Relaxed structures from a DFT study of one Au atom on free-standing monolayer 1H-MoSe2 with two neighbouring empty Se columns

They can include metastable forms and reference structures, such as a clean host or a free molecule. Learned potentials proposed many of the starting structures, and made any amorphous part.

A slab (AuMo27Se50, net moment 1 μB), relaxed in r2SCAN+rVV10:
78
Lattice="14.8664 8.5831 0 -14.8664 8.5831 0 0 0 17" pbc="T T F"
Se -8.989 10.016 6.635
Se 0.711 0.533 6.744
Se -5.749 4.325 6.731
Se -2.401 4.338 6.689
Se 4.198 4.342 6.664
Se -0.754 7.131 6.732
Se 2.534 7.101 6.747
Se -7.464 7.193 6.738
Se -4.088 7.18 6.712
Se 5.876 7.212 6.707
Se 9.233 7.219 6.719
Se -5.686 10.034 6.689
Se -2.38 10.019 6.709
Se 0.906 9.994 6.736
Se 4.181 10.034 6.728
Se 7.519 10.071 6.716
Se 10.951 10.065 6.738
Se -7.33 12.926 6.695
Se -4.008 12.898 6.701
Se -0.691 12.911 6.709
Se 5.754 12.939 6.746
Se 2.467 12.95 6.735
Se -2.25 15.762 6.703
Se 0.844 4.047 6.838
Se -10.998 7.306 6.792
Mo 5.868 5.296 8.344
Mo -7.338 10.992 8.331
Mo -10.422 11.106 8.341
Mo -5.664 13.866 8.346
Mo -2.284 2.562 8.404
Mo -0.785 5.242 8.408
Mo 2.564 5.188 8.404
Mo -7.427 5.279 8.38
Mo -4.103 5.293 8.379
Mo -5.747 8.144 8.361
Mo -2.418 8.118 8.375
Mo 0.891 8.084 8.392
Mo 4.2 8.111 8.38
Mo 10.931 8.138 8.368
Mo -9.126 8.198 8.382
Mo 7.539 8.158 8.362
Mo -4.037 10.983 8.356
Mo -0.737 10.968 8.382
Mo 2.528 10.984 8.393
Mo 5.83 10.998 8.38
Mo 9.18 10.999 8.377
Mo -2.339 13.829 8.371
Mo 0.855 13.905 8.413
Mo 4.071 13.902 8.409
Mo -0.459 16.237 8.412
Mo 0.026 2.259 8.495
Mo -12.813 7.748 8.476
Au 2.549 1.521 9.672
Se -5.75 4.323 10.026
Se 2.549 7.12 10.04
Se -7.442 7.203 10.009
Se -4.101 7.194 10.03
Se -0.773 7.158 10.049
Se 5.888 7.187 10.019
Se 9.223 7.202 9.995
Se -5.706 10.049 10.01
Se -2.405 10.026 10.031
Se 0.897 9.997 10.042
Se 4.193 10.025 10.04
Se 10.932 10.048 10.029
Se 7.522 10.055 10.029
Se -7.329 12.916 9.989
Se -4.032 12.892 10.009
Se 5.777 12.922 10.03
Se 0.825 4.151 10.063
Se 4.237 4.319 10.06
Se -2.432 4.353 10.102
Se -10.888 7.25 10.073
Se -8.979 10.062 10.051
Se -0.722 12.9 10.07
Se 2.473 12.929 10.078
Se -2.314 15.729 10.051
Se 0.311 0.464 10.365

A slab (AuMo27Se50, net moment 1 μB), relaxed in r2SCAN+rVV10:
78
Lattice="14.8664 8.5831 0 -14.8664 8.5831 0 0 0 17" pbc="T T F"
Se 0.564 0.654 6.742
Se -2.382 4.215 6.721
Se -5.77 4.308 6.711
Se -7.524 7.216 6.748
Se -4.125 7.155 6.721
Se -2.449 10.014 6.741
Se 0.851 10.011 6.75
Se 4.129 10.043 6.737
Se 7.461 10.031 6.721
Se 10.869 10.008 6.714
Se 5.717 12.947 6.726
Se -2.216 15.727 6.719
Se 0.976 4.162 6.762
Se 4.117 4.248 6.834
Se 7.458 4.308 6.785
Se -0.774 7.105 6.752
Se 2.523 7.124 6.789
Se 5.823 7.154 6.769
Se 9.205 7.179 6.765
Se -11.042 7.37 6.833
Se -5.795 10.033 6.755
Se -9.214 10.078 6.843
Se -4.078 12.885 6.763
Se -0.782 12.916 6.754
Se 2.373 12.998 6.751
Mo -2.401 2.344 8.388
Mo -4.082 5.227 8.352
Mo -0.758 5.161 8.392
Mo -7.453 5.277 8.361
Mo -5.797 8.108 8.385
Mo -2.458 8.087 8.381
Mo 0.861 8.102 8.411
Mo 4.17 8.138 8.416
Mo 7.502 8.135 8.393
Mo 10.914 8.149 8.398
Mo -9.193 8.16 8.437
Mo -7.432 10.982 8.441
Mo -4.103 10.964 8.406
Mo -0.796 10.963 8.408
Mo 2.474 11.011 8.398
Mo 5.789 11.012 8.37
Mo 9.145 10.97 8.354
Mo -5.719 13.842 8.418
Mo -2.416 13.837 8.431
Mo 4.03 13.918 8.38
Mo 0.721 13.978 8.431
Mo -0.467 16.233 8.405
Mo 1.14 2.379 8.487
Mo 2.507 5.233 8.487
Mo 5.815 5.262 8.453
Mo -12.746 8.189 8.531
Mo 4.068 2.44 8.583
Se -2.424 4.224 10.021
Se -5.765 4.304 9.997
Se -4.122 7.127 10.02
Se -0.808 7.11 10.031
Se -7.477 7.166 10.032
Se 9.203 7.202 10.036
Se 10.832 10.028 10.034
Se 4.152 10.075 10.047
Se 7.475 10.062 10.02
Se 5.739 12.936 10.006
Au -0.609 1.177 10.092
Se 0.835 4.259 10.142
Se -10.908 7.189 10.07
Se 2.517 7.193 10.09
Se 5.849 7.207 10.07
Se -9.077 10.028 10.135
Se -5.759 10 10.061
Se -2.45 9.989 10.053
Se 0.856 10.02 10.06
Se -7.377 12.899 10.086
Se -4.084 12.874 10.073
Se -0.778 12.897 10.097
Se 2.413 12.974 10.052
Se -2.259 15.774 10.118
Se 4.183 4.341 10.176
Se -12.386 9.941 10.289

A slab (AuMo27Se50, net moment 1 μB), relaxed in r2SCAN+rVV10:
78
Lattice="14.8664 8.5831 0 -14.8664 8.5831 0 0 0 17" pbc="T T F"
Se 4.086 4.234 6.639
Se -5.773 4.281 6.65
Se 7.448 4.303 6.628
Se -4.129 7.132 6.643
Se 2.467 7.116 6.642
Se -7.489 7.156 6.635
Se 5.801 7.153 6.638
Se -9.165 10.004 6.63
Se -5.787 10.019 6.629
Se -2.455 10.032 6.635
Se 0.829 10.019 6.64
Se 4.113 10.035 6.642
Se 7.471 10.019 6.645
Se -4.06 12.924 6.64
Se 5.737 12.894 6.647
Se -0.746 12.991 6.646
Se 2.185 1.276 6.666
Se -2.421 4.189 6.673
Se 0.762 4.153 6.667
Se -0.827 7.118 6.655
Se -10.93 7.185 6.663
Se 9.205 7.197 6.663
Se 10.909 10.023 6.679
Se 2.377 12.987 6.662
Se -2.149 15.883 6.672
Mo -7.456 5.247 8.292
Mo -4.117 5.218 8.305
Mo -0.822 5.199 8.325
Mo 2.45 5.193 8.298
Mo 5.771 5.225 8.278
Mo -12.684 7.978 8.323
Mo -9.171 8.11 8.284
Mo -5.804 8.101 8.282
Mo -2.477 8.109 8.294
Mo 0.824 8.097 8.296
Mo 4.127 8.104 8.287
Mo 7.481 8.109 8.291
Mo 10.908 8.142 8.327
Mo -10.844 10.9 8.287
Mo -7.464 10.966 8.272
Mo -4.113 10.99 8.28
Mo -0.8 11.004 8.292
Mo 2.449 11.005 8.297
Mo 5.782 10.975 8.293
Mo 9.135 10.959 8.307
Mo -5.736 13.845 8.283
Mo -2.392 13.899 8.306
Mo 4.058 13.863 8.301
Mo 0.78 14.078 8.32
Mo -2.307 2.318 8.354
Mo 0.625 2.291 8.355
Mo -0.534 16.486 8.408
Se 4.106 4.237 9.929
Se -5.791 4.29 9.949
Se 2.479 7.125 9.942
Se 5.797 7.143 9.929
Se -10.903 7.181 9.944
Se -7.487 7.165 9.934
Se -4.142 7.151 9.942
Se 9.173 7.172 9.936
Se -9.147 10.011 9.925
Se -5.794 10.024 9.923
Se -2.466 10.038 9.94
Se 0.827 10.019 9.948
Se 4.116 10.028 9.941
Se 7.454 10.013 9.947
Se -7.422 12.878 9.924
Se -4.082 12.902 9.933
Se 5.744 12.891 9.942
Se -2.456 4.231 9.973
Se 0.806 4.205 9.976
Se -0.829 7.146 9.956
Se -12.569 9.883 9.969
Se 10.842 10.019 9.975
Se -0.755 12.962 9.956
Se 2.388 12.978 9.952
Se -2.243 15.774 10.039
Au -0.819 1.221 10.372

A slab (AuMo27Se50, net moment 1 μB), relaxed in r2SCAN+rVV10:
78
Lattice="14.8664 8.5831 0 -14.8664 8.5831 0 0 0 17" pbc="T T F"
Se 2.621 12.873 6.737
Se 4.057 4.247 6.843
Se -5.737 4.318 6.834
Se -2.446 4.306 6.793
Se 0.797 4.278 6.79
Se 7.372 4.291 6.837
Se -10.836 7.134 6.799
Se 5.772 7.139 6.836
Se -7.465 7.176 6.826
Se -4.122 7.207 6.831
Se -0.827 7.203 6.844
Se 2.461 7.172 6.837
Se 12.389 7.17 6.798
Se -12.57 9.859 6.823
Se -9.164 10.012 6.825
Se -5.814 10.031 6.844
Se 4.164 10.007 6.838
Se 7.477 10.019 6.837
Se 0.83 10.105 6.849
Se 10.819 10.067 6.812
Se -4.221 12.863 6.785
Se 5.856 12.874 6.822
Se 9.1 7.175 6.86
Se -2.435 10.127 6.852
Se -0.691 13.207 6.944
Au -0.745 0.593 7.55
Mo -12.574 7.792 8.433
Mo -2.421 2.476 8.455
Mo 0.728 2.454 8.455
Mo -0.822 5.247 8.475
Mo 2.421 5.247 8.49
Mo 5.722 5.227 8.493
Mo 9.045 5.229 8.497
Mo -7.399 5.266 8.484
Mo -4.085 5.29 8.483
Mo -9.155 8.113 8.475
Mo -5.805 8.122 8.485
Mo 4.133 8.101 8.492
Mo 7.431 8.108 8.493
Mo -2.476 8.183 8.489
Mo 0.826 8.167 8.492
Mo 10.769 8.192 8.496
Mo -10.847 10.895 8.474
Mo -7.501 10.966 8.488
Mo -4.15 11.011 8.496
Mo 2.528 10.988 8.496
Mo 5.825 10.975 8.49
Mo 9.14 10.989 8.49
Mo -0.782 11.112 8.503
Mo -2.713 13.834 8.513
Mo 1.262 13.847 8.518
Mo 4.202 13.822 8.483
Mo -0.636 15.379 8.549
Se 4.049 4.231 10.128
Se -5.735 4.322 10.134
Se 7.367 4.285 10.149
Se 5.77 7.139 10.149
Se -10.866 7.153 10.123
Se -7.474 7.179 10.136
Se -4.123 7.203 10.139
Se -0.829 7.189 10.128
Se 2.458 7.167 10.144
Se 9.1 7.178 10.129
Se -12.635 9.815 10.063
Se -9.178 10.004 10.135
Se -5.821 10.023 10.137
Se 4.17 10.006 10.147
Se 7.479 10.023 10.144
Se -2.441 10.115 10.14
Se 0.833 10.096 10.143
Se 10.849 10.078 10.145
Se -0.706 13.181 10.103
Se -2.44 4.299 10.152
Se 0.784 4.261 10.169
Se 12.398 7.199 10.201
Se -4.231 12.858 10.216
Se 5.857 12.882 10.15
Se 2.644 12.866 10.263

A slab (AuMo27Se50, net moment 1 μB), relaxed in r2SCAN+rVV10:
78
Lattice="14.8664 8.5831 0 -14.8664 8.5831 0 0 0 17" pbc="T T F"
Se -13.561 8.884 6.569
Se -2.231 15.764 6.8
Se 0.869 4.17 6.861
Se -5.828 4.338 6.94
Se -2.537 4.345 6.873
Se 2.492 7.111 6.946
Se -4.171 7.213 6.925
Se -0.827 7.164 6.899
Se 5.799 7.154 6.949
Se 9.169 7.195 6.933
Se -2.477 10.042 6.926
Se 0.833 10.013 6.926
Se 4.108 10.021 6.927
Se 7.41 10.036 6.921
Se 10.694 10.064 6.857
Se -4.072 12.924 6.938
Se -0.79 12.909 6.889
Se 5.739 12.912 6.945
Se 2.427 12.957 6.908
Se 4.116 4.238 6.987
Se 7.45 4.317 6.966
Se -10.851 7.244 7.037
Se -7.492 7.213 6.973
Se -9.184 10.047 7.026
Se -5.799 10.072 6.959
Au -0.919 1.452 7.295
Mo -0.201 16.182 8.341
Mo 1.518 2.165 8.353
Mo -0.866 5.233 8.521
Mo 10.89 8.214 8.524
Mo 0.766 13.922 8.547
Mo -2.756 2.545 8.591
Mo 2.472 5.188 8.603
Mo -7.473 5.279 8.605
Mo -4.16 5.316 8.587
Mo 5.792 5.261 8.624
Mo 9.145 5.287 8.589
Mo -2.482 8.121 8.574
Mo 0.828 8.087 8.573
Mo 4.13 8.111 8.596
Mo 7.471 8.135 8.58
Mo -5.801 8.161 8.607
Mo -7.436 11.005 8.639
Mo -4.104 11.015 8.597
Mo -0.813 10.981 8.579
Mo 2.462 10.992 8.582
Mo 5.753 10.982 8.584
Mo 9.058 10.983 8.586
Mo -2.376 13.911 8.557
Mo 4.078 13.86 8.602
Mo 4.06 2.403 8.721
Mo -12.564 8.028 8.728
Mo -9.129 8.148 8.663
Se 0.745 4.005 10.056
Se 12.833 7.41 10.08
Se -5.808 4.324 10.236
Se -0.822 7.115 10.211
Se 2.463 7.118 10.243
Se -4.142 7.208 10.25
Se 9.225 7.225 10.189
Se -2.457 10.033 10.242
Se 0.828 10.009 10.228
Se 4.103 10.031 10.245
Se 7.412 10.033 10.239
Se -0.779 12.944 10.242
Se 2.408 12.948 10.243
Se 5.739 12.887 10.247
Se -4.039 12.965 10.233
Se 4.13 4.322 10.32
Se 7.482 4.349 10.266
Se -2.502 4.365 10.261
Se -10.79 7.113 10.328
Se -7.445 7.181 10.275
Se 5.815 7.19 10.251
Se -9.076 10.038 10.333
Se 10.706 10.015 10.29
Se -5.755 10.069 10.27
Se -12.48 9.861 10.431

A slab (AuMo27Se50, net moment 1 μB), relaxed in r2SCAN+rVV10:
78
Lattice="14.8664 8.5831 0 -14.8664 8.5831 0 0 0 17" pbc="T T F"
Se -13.438 9.056 6.635
Se 0.915 4.162 6.937
Se -2.497 4.33 6.941
Se 4.172 4.364 6.898
Se -10.811 7.155 6.949
Se 10.719 10.073 6.949
Se -0.732 12.939 6.922
Se 2.462 12.909 6.93
Se -2.238 15.843 6.927
Se -5.796 4.343 7.011
Se 7.49 4.334 6.974
Se -0.809 7.131 6.961
Se -7.482 7.212 7.005
Se -4.148 7.198 6.982
Se 2.512 7.168 6.951
Se 5.841 7.204 6.97
Se 9.182 7.214 6.99
Se -2.453 10.036 6.96
Se 0.843 10.007 6.958
Se 4.145 10.036 6.969
Se -9.192 10.058 6.972
Se -5.782 10.065 6.971
Se 7.446 10.06 6.99
Se -4.037 12.932 6.97
Se 5.772 12.902 6.991
Au -0.809 1.532 7.329
Mo 1.714 2.271 8.505
Mo -0.313 16.341 8.524
Mo 4.022 2.572 8.595
Mo -0.824 5.198 8.596
Mo 2.525 5.252 8.593
Mo 5.844 5.303 8.621
Mo -12.667 7.663 8.588
Mo -9.19 8.148 8.632
Mo -2.46 8.122 8.621
Mo 0.849 8.094 8.608
Mo 4.158 8.128 8.625
Mo -5.799 8.169 8.638
Mo 7.488 8.154 8.639
Mo 10.866 8.208 8.617
Mo -7.44 11.01 8.623
Mo -4.09 11.008 8.62
Mo -0.788 10.994 8.607
Mo 2.477 10.978 8.618
Mo 5.777 10.993 8.644
Mo 4.08 13.839 8.629
Mo -5.699 13.872 8.62
Mo -2.331 13.912 8.591
Mo 0.885 13.914 8.587
Mo -2.704 2.535 8.66
Mo -7.462 5.293 8.654
Mo -4.128 5.307 8.656
Mo 9.079 11.001 8.669
Se 0.896 4.058 10.162
Se -2.129 15.899 10.208
Se 4.141 4.348 10.311
Se 7.489 4.335 10.269
Se -5.796 4.353 10.305
Se -2.459 4.353 10.337
Se -0.794 7.112 10.254
Se 2.494 7.142 10.268
Se -10.876 7.189 10.297
Se -7.493 7.229 10.281
Se -4.136 7.223 10.293
Se 5.829 7.19 10.288
Se 9.204 7.203 10.262
Se -13.837 9.125 10.256
Se -2.441 10.045 10.272
Se 0.834 10.004 10.264
Se 4.12 10.029 10.291
Se 7.426 10.044 10.311
Se -9.212 10.075 10.262
Se -5.779 10.082 10.285
Se -4.014 12.95 10.254
Se 2.432 12.921 10.292
Se 5.749 12.908 10.299
Se -0.726 12.961 10.265
Se 10.73 10.026 10.365

A slab (AuMo27Se50, net moment 1 μB), relaxed in r2SCAN+rVV10:
78
Lattice="14.8664 8.5831 0 -14.8664 8.5831 0 0 0 17" pbc="T T F"
Se 0.946 0.663 6.528
Se -2.201 15.848 6.542
Se 0.753 4.214 6.576
Se 4.087 4.25 6.615
Se -5.773 4.342 6.586
Se -2.429 4.342 6.554
Se 7.46 4.348 6.587
Se 2.482 7.131 6.603
Se -10.918 7.231 6.609
Se -7.496 7.22 6.606
Se -4.139 7.212 6.581
Se -0.821 7.22 6.576
Se 5.815 7.186 6.587
Se 9.208 7.24 6.586
Se 4.143 10.049 6.593
Se -9.198 10.062 6.627
Se -5.786 10.084 6.586
Se -2.453 10.093 6.589
Se 0.852 10.057 6.601
Se 7.497 10.068 6.58
Se 10.969 10.114 6.608
Se 5.751 12.932 6.612
Se -4.035 12.972 6.601
Se -0.716 12.988 6.618
Se 2.435 12.982 6.632
Mo 0.249 2.466 8.236
Mo -7.442 5.293 8.247
Mo -4.13 5.302 8.238
Mo -0.833 5.323 8.242
Mo 5.782 5.269 8.234
Mo 9.148 5.32 8.228
Mo 0.834 8.137 8.247
Mo 4.146 8.126 8.24
Mo -5.798 8.173 8.236
Mo -2.476 8.174 8.236
Mo 7.504 8.157 8.226
Mo 10.928 8.193 8.216
Mo -7.457 11.017 8.235
Mo -4.106 11.046 8.24
Mo 5.809 10.998 8.243
Mo 9.169 11.021 8.232
Mo -0.392 16.428 8.18
Mo 4.027 2.398 8.312
Mo -2.174 2.563 8.261
Mo 2.463 5.203 8.259
Mo -12.61 7.903 8.308
Mo -9.183 8.168 8.263
Mo -0.794 11.024 8.262
Mo 2.497 11.006 8.264
Mo -2.343 13.939 8.261
Mo 0.848 13.939 8.338
Mo 4.084 13.892 8.285
Se 2.127 1.386 9.759
Se -5.763 4.333 9.89
Se 0.73 4.258 9.931
Se 4.112 4.302 9.92
Se -2.44 4.354 9.936
Se 7.463 4.354 9.878
Se 2.484 7.144 9.892
Se -7.469 7.217 9.886
Se -4.14 7.213 9.89
Se -0.829 7.221 9.904
Se 5.83 7.187 9.879
Se 9.212 7.246 9.856
Se 12.653 7.338 9.866
Se 0.85 10.035 9.909
Se 4.163 10.03 9.902
Se -9.15 10.08 9.911
Se -5.786 10.085 9.888
Se -2.472 10.075 9.902
Se 7.507 10.058 9.884
Se 10.95 10.097 9.866
Se 5.786 12.909 9.904
Se -4.062 12.975 9.886
Se -10.821 7.201 9.964
Se -0.775 12.931 9.956
Se 2.482 12.909 9.958
Au 0.836 15.686 10.472

A slab (AuMo27Se50, net moment 1 μB), relaxed in r2SCAN+rVV10:
78
Lattice="14.8664 8.5831 0 -14.8664 8.5831 0 0 0 17" pbc="T T F"
Se 0.947 0.648 6.71
Se 0.75 4.233 6.7
Se 4.086 4.223 6.743
Se -5.76 4.31 6.734
Se -2.42 4.316 6.734
Se 7.47 4.317 6.71
Se 2.488 7.112 6.738
Se -10.927 7.187 6.702
Se -7.501 7.187 6.732
Se -4.136 7.18 6.73
Se -0.822 7.177 6.743
Se 5.83 7.158 6.709
Se 9.242 7.212 6.725
Se -9.185 10.025 6.734
Se -5.779 10.043 6.712
Se -2.446 10.048 6.721
Se 0.855 10.007 6.726
Se 4.149 10.016 6.713
Se 7.507 10.03 6.711
Se -4.031 12.926 6.72
Se -0.709 12.935 6.725
Se 2.44 12.932 6.719
Se 5.765 12.891 6.722
Se -2.134 15.809 6.7
Se 10.972 10.086 6.777
Mo 4.058 2.346 8.424
Mo 0.392 2.502 8.401
Mo 2.46 5.186 8.393
Mo 5.791 5.24 8.354
Mo -7.449 5.261 8.373
Mo -4.121 5.28 8.396
Mo -0.824 5.286 8.422
Mo -12.662 7.754 8.382
Mo -9.202 8.136 8.376
Mo -5.808 8.139 8.37
Mo -2.478 8.147 8.387
Mo 0.843 8.11 8.39
Mo 4.163 8.1 8.366
Mo 7.516 8.12 8.357
Mo 10.958 8.155 8.37
Mo -7.452 10.98 8.354
Mo -4.101 11.006 8.368
Mo -0.778 10.985 8.385
Mo 2.494 10.975 8.379
Mo 5.813 10.966 8.364
Mo 9.156 10.98 8.382
Mo 4.081 13.845 8.379
Mo -5.704 13.864 8.354
Mo -2.336 13.874 8.379
Mo 0.865 13.947 8.404
Mo -0.349 16.326 8.358
Mo -2.284 2.535 8.464
Se 2.199 1.29 9.851
Se -5.784 4.308 10.029
Se 4.13 4.254 10.031
Se 7.469 4.318 9.997
Se 2.509 7.127 10.023
Se -7.497 7.186 10.011
Se -4.155 7.2 10.037
Se 5.841 7.152 10.006
Se 9.227 7.201 9.991
Se -9.138 10.032 10.032
Se 0.862 10.015 10.041
Se 4.162 10.011 10.024
Se 7.49 10.017 10.019
Se -5.789 10.054 10.014
Se -2.46 10.06 10.038
Se 10.881 10.052 10.039
Se -4.053 12.927 10.011
Se 5.77 12.88 10.019
Se 0.794 4.277 10.108
Se -2.469 4.363 10.109
Se -10.887 7.151 10.067
Se -0.823 7.208 10.06
Se -0.726 12.925 10.059
Se 2.455 12.916 10.058
Se -2.196 15.791 10.055
Au -0.86 1.067 10.3

A slab (AuMo27Se50, net moment 1 μB), relaxed in r2SCAN+rVV10:
78
Lattice="14.8664 8.5831 0 -14.8664 8.5831 0 0 0 17" pbc="T T F"
Se 2.644 12.868 6.737
Se -2.439 4.302 6.847
Se 0.785 4.263 6.832
Se 12.399 7.203 6.799
Se -4.231 12.86 6.785
Se 5.856 12.885 6.85
Se 4.049 4.233 6.872
Se -5.735 4.324 6.867
Se 7.367 4.287 6.851
Se 5.771 7.141 6.851
Se -10.866 7.155 6.877
Se -7.475 7.181 6.864
Se -4.123 7.205 6.861
Se -0.829 7.191 6.872
Se 2.459 7.169 6.856
Se 9.101 7.181 6.873
Se -12.638 9.817 6.939
Se -9.178 10.007 6.865
Se -5.821 10.026 6.864
Se 4.17 10.008 6.853
Se 7.479 10.025 6.856
Se -2.441 10.117 6.859
Se 0.834 10.098 6.857
Se 10.85 10.08 6.857
Se -0.705 13.182 6.897
Mo -2.422 2.481 8.546
Mo 0.726 2.458 8.545
Mo -0.822 5.25 8.525
Mo 2.421 5.25 8.51
Mo 5.722 5.229 8.507
Mo 9.045 5.231 8.504
Mo -7.399 5.269 8.516
Mo -4.085 5.293 8.517
Mo -9.155 8.116 8.525
Mo -5.805 8.124 8.515
Mo 4.134 8.104 8.508
Mo 7.432 8.111 8.508
Mo -2.477 8.186 8.511
Mo 0.826 8.169 8.508
Mo 10.771 8.194 8.505
Mo -10.847 10.897 8.526
Mo -7.501 10.968 8.512
Mo -4.15 11.013 8.504
Mo 2.529 10.991 8.504
Mo 5.825 10.977 8.51
Mo 9.14 10.991 8.511
Mo -0.782 11.114 8.497
Mo -2.713 13.837 8.488
Mo 4.201 13.824 8.517
Mo 1.263 13.851 8.482
Mo -0.637 15.382 8.451
Mo -12.574 7.794 8.567
Au -0.747 0.596 9.45
Se 9.101 7.177 10.141
Se -2.435 10.13 10.148
Se -0.691 13.208 10.055
Se 4.057 4.25 10.157
Se -5.737 4.321 10.166
Se -2.447 4.31 10.208
Se 0.797 4.282 10.21
Se 7.372 4.293 10.163
Se -10.837 7.136 10.201
Se 5.772 7.142 10.164
Se -7.465 7.179 10.174
Se -4.122 7.21 10.169
Se -0.827 7.206 10.157
Se 2.461 7.174 10.163
Se 12.391 7.173 10.204
Se -12.571 9.862 10.176
Se -9.164 10.015 10.175
Se -5.814 10.033 10.156
Se 4.164 10.01 10.162
Se 7.477 10.022 10.163
Se 0.83 10.107 10.151
Se 10.819 10.07 10.189
Se -4.221 12.865 10.216
Se 5.855 12.877 10.178
Se 2.621 12.875 10.263

A slab (Mo27Se50), relaxed in r2SCAN+rVV10:
77
Lattice="14.8664 8.5831 0 -14.8664 8.5831 0 0 0 17" pbc="T T F"
Se 0.837 0.55 6.782
Se -2.409 4.343 6.802
Se 4.184 4.293 6.828
Se -10.932 7.22 6.82
Se -4.118 7.192 6.844
Se -0.779 7.157 6.842
Se 5.873 7.183 6.849
Se -2.419 10.038 6.844
Se 0.885 10 6.848
Se 4.182 10.013 6.843
Se 7.528 10.045 6.847
Se -9.131 10.056 6.845
Se -5.749 10.052 6.848
Se -0.697 12.927 6.825
Se 2.478 12.921 6.832
Se -2.204 15.802 6.828
Se 0.818 4.096 6.862
Se -5.75 4.322 6.852
Se 2.525 7.092 6.861
Se -7.495 7.208 6.873
Se 9.249 7.211 6.867
Se 10.967 10.065 6.862
Se -7.355 12.911 6.856
Se -4.012 12.92 6.855
Se 5.78 12.905 6.855
Mo 0.113 2.311 8.5
Mo 4.164 2.458 8.5
Mo -2.225 2.558 8.5
Mo 2.549 5.145 8.5
Mo -7.433 5.272 8.5
Mo -4.109 5.291 8.5
Mo -0.778 5.252 8.5
Mo 5.844 5.273 8.501
Mo -12.722 7.72 8.5
Mo -5.781 8.149 8.5
Mo -2.439 8.127 8.501
Mo 0.873 8.09 8.5
Mo 4.188 8.1 8.501
Mo 7.545 8.139 8.501
Mo -9.213 8.183 8.5
Mo 10.967 8.151 8.501
Mo -7.415 10.987 8.501
Mo -4.069 11.001 8.501
Mo -0.751 10.983 8.5
Mo 2.525 10.97 8.5
Mo 5.832 10.978 8.5
Mo 9.19 10.997 8.501
Mo -5.672 13.866 8.501
Mo -2.312 13.875 8.5
Mo 0.884 13.92 8.5
Mo 4.093 13.878 8.5
Mo -0.373 16.3 8.5
Se 0.818 4.096 10.139
Se -5.75 4.322 10.148
Se 2.525 7.092 10.139
Se -7.495 7.208 10.128
Se 9.249 7.211 10.134
Se 10.967 10.065 10.139
Se -7.355 12.911 10.145
Se -4.012 12.92 10.146
Se 5.78 12.905 10.146
Se 0.837 0.55 10.218
Se -2.409 4.343 10.199
Se 4.184 4.293 10.173
Se -10.932 7.22 10.18
Se -4.118 7.192 10.157
Se -0.779 7.157 10.159
Se 5.873 7.183 10.152
Se -2.419 10.038 10.157
Se 0.885 10 10.153
Se 4.182 10.014 10.158
Se 7.528 10.045 10.154
Se -9.131 10.055 10.155
Se -5.749 10.052 10.153
Se -0.696 12.927 10.176
Se 2.478 12.921 10.169
Se -2.203 15.802 10.172
